Relaxed surfaces of AuHg3Pd4 (P4/mmm)

Miller indices refer to the conventional cell with roughly a = 4.3 Å, c = 7.6 Å. A slab's termination, or an adsorbate's site, needn't be the most stable one. Unless it was free, the lattice is the bulk crystal's, which may come from another functional.

A (112) slab with H added as an adsorbate (4 Au, 1 H, 12 Hg and 16 Pd atoms), relaxed in r2SCAN with the first 16 atoms held:
33
Lattice="6.0993 0 0 0 9.566 0 0 0 21.3384" pbc="T T F"
Hg 0 2.93 5.727
Hg 3.05 2.92 5.69
Hg 0 7.668 5.757
Au 3.05 7.697 5.911
Pd 1.529 0.511 6.012
Pd 4.571 0.511 6.012
Pd 1.534 5.293 6.057
Pd 4.565 5.293 6.057
Pd 1.532 3.288 8.162
Pd 4.568 3.288 8.162
Pd 1.509 8.066 8.216
Pd 4.59 8.066 8.216
Hg 0 0.93 8.281
Hg 3.05 0.928 8.286
Au 0 5.7 8.325
Hg 3.05 5.707 8.338
Hg 0 3.655 10.494
Au 3.05 3.667 10.502
Hg 0 8.431 10.543
Pd 1.538 1.297 10.632
Pd 4.561 1.297 10.632
Hg 3.05 8.442 10.568
Pd 1.52 6.078 10.673
Pd 4.579 6.078 10.673
Pd 1.518 4.045 12.768
Pd 4.581 4.045 12.768
Pd 1.511 8.814 12.876
Pd 4.588 8.814 12.876
Au 0 1.715 13
Hg 3.05 1.678 13.087
Hg 3.05 6.396 13.114
Hg 0 6.382 13.15
H 0 9.475 13.585

A (112) slab with H added as an adsorbate (4 Au, 1 H, 12 Hg and 16 Pd atoms), relaxed in r2SCAN with the first 16 atoms held:
33
Lattice="6.0993 0 0 0 9.566 0 0 0 21.3384" pbc="T T F"
Hg 0 2.93 5.727
Hg 3.05 2.92 5.69
Hg 0 7.668 5.757
Au 3.05 7.697 5.911
Pd 1.529 0.511 6.012
Pd 4.571 0.511 6.012
Pd 1.534 5.293 6.057
Pd 4.565 5.293 6.057
Pd 1.532 3.288 8.162
Pd 4.568 3.288 8.162
Pd 1.509 8.066 8.216
Pd 4.59 8.066 8.216
Hg 0 0.93 8.281
Hg 3.05 0.928 8.286
Au 0 5.7 8.325
Hg 3.05 5.707 8.338
Hg 0 3.681 10.485
Au 3.05 3.679 10.546
Hg 0 8.45 10.541
Hg 3.05 8.452 10.547
Pd 1.535 1.308 10.626
Pd 4.564 1.308 10.626
Pd 1.525 6.086 10.672
Pd 4.574 6.086 10.672
Pd 1.479 4.056 12.833
Pd 4.621 4.056 12.833
Pd 1.514 8.836 12.811
Pd 4.585 8.836 12.811
Au 0 1.615 12.999
Hg 3.05 1.671 13.08
Hg 3.05 6.409 13.093
Hg 0 6.466 13.139
H 0 3.399 13.678

A (112) slab with S added as an adsorbate (4 Au, 12 Hg, 16 Pd and 1 S atoms), relaxed in r2SCAN with the first 16 atoms held:
33
Lattice="6.0993 0 0 0 9.566 0 0 0 21.3384" pbc="T T F"
Hg 0 2.93 5.727
Hg 3.05 2.92 5.69
Hg 0 7.668 5.757
Au 3.05 7.697 5.911
Pd 1.529 0.511 6.012
Pd 4.571 0.511 6.012
Pd 1.534 5.293 6.057
Pd 4.565 5.293 6.057
Pd 1.532 3.288 8.162
Pd 4.568 3.288 8.162
Pd 1.509 8.066 8.216
Pd 4.59 8.066 8.216
Hg 0 0.93 8.281
Hg 3.05 0.928 8.286
Au 0 5.7 8.325
Hg 3.05 5.707 8.338
Au 3.048 3.648 10.539
Hg 0.001 3.664 10.513
Hg 0.001 8.424 10.533
Hg 3.051 8.424 10.533
Pd 1.511 1.285 10.648
Pd 4.589 1.288 10.651
Pd 1.529 6.051 10.676
Pd 4.572 6.05 10.675
Pd 1.533 8.659 12.806
Pd 4.571 8.66 12.807
Pd 1.561 3.919 12.856
Pd 4.534 3.91 12.854
Au 0.007 1.379 13.098
Hg 3.05 1.485 13.065
Hg 0.001 6.344 13.136
Hg 3.052 6.286 13.128
S 6.095 3.349 14.484

A (112) slab with S added as an adsorbate (4 Au, 12 Hg, 16 Pd and 1 S atoms), relaxed in r2SCAN with the first 16 atoms held:
33
Lattice="6.0993 0 0 0 9.566 0 0 0 21.3384" pbc="T T F"
Hg 0 2.93 5.727
Hg 3.05 2.92 5.69
Hg 0 7.668 5.757
Au 3.05 7.697 5.911
Pd 1.529 0.511 6.012
Pd 4.571 0.511 6.012
Pd 1.534 5.293 6.057
Pd 4.565 5.293 6.057
Pd 1.532 3.288 8.162
Pd 4.568 3.288 8.162
Pd 1.509 8.066 8.216
Pd 4.59 8.066 8.216
Hg 0 0.93 8.281
Hg 3.05 0.928 8.286
Au 0 5.7 8.325
Hg 3.05 5.707 8.338
Hg 0 3.685 10.518
Au 3.05 3.691 10.49
Pd 1.526 1.324 10.64
Pd 4.573 1.324 10.64
Hg 0 8.469 10.562
Hg 3.05 8.475 10.565
Pd 1.519 6.124 10.653
Pd 4.581 6.124 10.653
Pd 1.566 4.197 12.771
Pd 4.534 4.197 12.771
Pd 1.564 8.922 12.875
Pd 4.535 8.922 12.875
Hg 3.05 1.822 13.046
Au 0 1.944 13.025
Hg 0 6.45 13.123
Hg 3.05 6.514 13.142
S 0 0.04 14.452

A (112) slab with S added as an adsorbate (4 Au, 12 Hg, 16 Pd and 1 S atoms), relaxed in r2SCAN with the first 16 atoms held:
33
Lattice="6.0993 0 0 0 9.566 0 0 0 21.3384" pbc="T T F"
Hg 0 2.93 5.727
Hg 3.05 2.92 5.69
Hg 0 7.668 5.757
Au 3.05 7.697 5.911
Pd 1.529 0.511 6.012
Pd 4.571 0.511 6.012
Pd 1.534 5.293 6.057
Pd 4.565 5.293 6.057
Pd 1.532 3.288 8.162
Pd 4.568 3.288 8.162
Pd 1.509 8.066 8.216
Pd 4.59 8.066 8.216
Hg 0 0.93 8.281
Hg 3.05 0.928 8.286
Au 0 5.7 8.325
Hg 3.05 5.707 8.338
Hg 0 3.691 10.517
Au 3.05 3.683 10.533
Hg 3.05 8.444 10.535
Pd 1.538 1.32 10.598
Pd 4.562 1.32 10.598
Hg 0 8.43 10.57
Pd 1.511 6.081 10.696
Pd 4.588 6.081 10.696
Pd 1.573 4.024 12.825
Pd 4.527 4.024 12.825
Pd 1.544 8.895 12.81
Pd 4.555 8.895 12.81
Au 0 1.642 12.923
Hg 3.05 1.664 13.097
Hg 3.05 6.453 13.07
Hg 0 6.819 13.637
S 0 4.471 14.473

A (112) slab (4 Au, 12 Hg and 16 Pd atoms), relaxed in r2SCAN with the first 16 atoms held:
32
Lattice="6.0993 0 0 0 9.566 0 0 0 21.3384" pbc="T T F"
Hg 0 2.93 5.727
Hg 3.05 2.92 5.69
Hg 0 7.668 5.757
Au 3.05 7.697 5.911
Pd 1.529 0.511 6.012
Pd 4.571 0.511 6.012
Pd 1.534 5.293 6.057
Pd 4.565 5.293 6.057
Pd 1.532 3.288 8.162
Pd 4.568 3.288 8.162
Pd 1.509 8.066 8.216
Pd 4.59 8.066 8.216
Hg 0 0.93 8.281
Hg 3.05 0.928 8.286
Au 0 5.7 8.325
Hg 3.05 5.707 8.338
Hg 0 3.666 10.487
Au 3.05 3.667 10.499
Hg 0 8.442 10.549
Hg 3.05 8.442 10.55
Pd 1.537 1.303 10.626
Pd 4.562 1.304 10.627
Pd 1.518 6.075 10.682
Pd 4.581 6.075 10.682
Pd 1.515 4.013 12.768
Pd 4.585 4.012 12.767
Pd 1.524 8.795 12.821
Pd 4.575 8.796 12.821
Au 0.001 1.61 12.931
Hg 3.049 1.642 13.08
Hg 0 6.384 13.143
Hg 3.05 6.373 13.108
